Sn4Ta4TeSe3 (I4mm)

This crystal was modelled from HfTaSe (P4/nmm; itself a constructed crystal) by replacing 25% of the Se by Te in an ordered pattern, then replacing Hf by Sn.

r2SCAN+D3(BJ): meta-GGA DFT, gave the structure
HSE06+D3(BJ): hybrid DFT, relaxed for itself
rVV10: plane-wave DFT, relaxed for itself

Computing times, on virtual CPUs of a shared AMD EPYC server
Method | k-points | One run
r2SCAN+D3(BJ) | 6×6×6 | 1.8 min on 1 CPU
rVV10 | 6×6×6 | 75 s on 1 CPU
r2SCAN+rVV10+SOC | 6×6×6 | 87 s on 4 CPUs
HSEsol | 6×6×6 | 83 s on 12 CPUs
HSE06+D3(BJ) | 6×6×6 | 82 s on 12 CPUs
One run is the wall time to compute the 12-atom cell from scratch, at fixed geometry with those k-points, plus any analysis of its bands, orbitals and charges, which differs between methods.

In a related crystal, the bulk modulus still moved on a denser k-mesh. r2SCAN+D3(BJ): This metal's shear constants change too much with the k-mesh or smearing to give. HSE06+D3(BJ): In tests on layered crystals, this functional made a layer's own lattice about 1% too small, and put the layers about 3% too close. HSE06+D3(BJ) tends to make a metal's bands too wide and its moments too large, so a GGA is often nearer to measurement. The density of states is a broadened average over interpolated bands, and can be 20% or more from the value at the Fermi level itself.

Property | Method and value
Formation energy (eV/atom) | r2SCAN+D3(BJ) gives −0.048, HSE06+D3(BJ) gives −0.085, rVV10 gives 0.020
Volume per atom (Å³) | r2SCAN+D3(BJ) gives 23.05, HSE06+D3(BJ) gives 21.43, rVV10 gives 24.39
Bulk modulus (GPa) | r2SCAN+D3(BJ) gives 52, rVV10 gives 46
Density of states within 0.4 eV of E_F (states/eV per atom) | r2SCAN+D3(BJ) gives 0.40, HSE06+D3(BJ) gives 0.38, rVV10 gives 0.42

It has no band gap in r2SCAN+D3(BJ). It has none in HSEsol or HSE06+D3(BJ) either.

At 0 K, rVV10 finds no imaginary vibration at the zone centre.

The crystal is tetragonal, I4mm (No. 107), with a = 5.346 Å, c = 19.356 Å. Its sites are Te 2a (0, 0, 0.0677); Se 2a (0, 0, 0.5843), 4b (0, 1/2, 0.4189); Sn 2a (0, 0, 0.8691), 2a (0, 0, 0.3709), 4b (0, 1/2, 0.1328); Ta 2a (0, 0, 0.2239), 2a (0, 0, 0.7235), 4b (0, 1/2, 0.2785).